Relaxed point defects in NdPt2Si2 (P4/nmm)

Each is one defect in a periodic cell, named by the atoms that it adds and removes. Nearby atoms may have rearranged, and its site needn't be the most stable one. Unless it was free, the lattice is the bulk crystal's, which may come from another functional.

One interstitial H atom (HNd4Pt8Si8), relaxed in r2SCAN with the lattice free:
21
Lattice="-4.2655 -4.2481 -0.0012 0 8.4961 0 -0.0027 21.2403 -9.866" pbc="T T T"
Pt -1.071 22.285 -9.79
Pt -1.071 26.563 -9.79
Si -1.012 20.176 -8.506
Si -1.152 24.424 -8.532
H -2.935 20.176 -8.201
Nd -3.207 13.802 -7.311
Nd -3.207 18.053 -7.311
Pt -1.092 15.928 -6.09
Pt -1.045 20.176 -6.058
Si -3.195 7.432 -4.874
Si -1.074 9.55 -4.887
Si -3.214 11.68 -4.916
Si -1.074 13.809 -4.887
Pt -3.206 5.289 -3.707
Pt -3.206 9.575 -3.707
Nd -1.098 7.432 -2.46
Nd -1.046 11.68 -2.46
Si -3.208 1.07 -1.278
Si -3.208 5.297 -1.278
Pt -3.25 -1.065 -0.037
Pt -3.208 3.184 -0.004
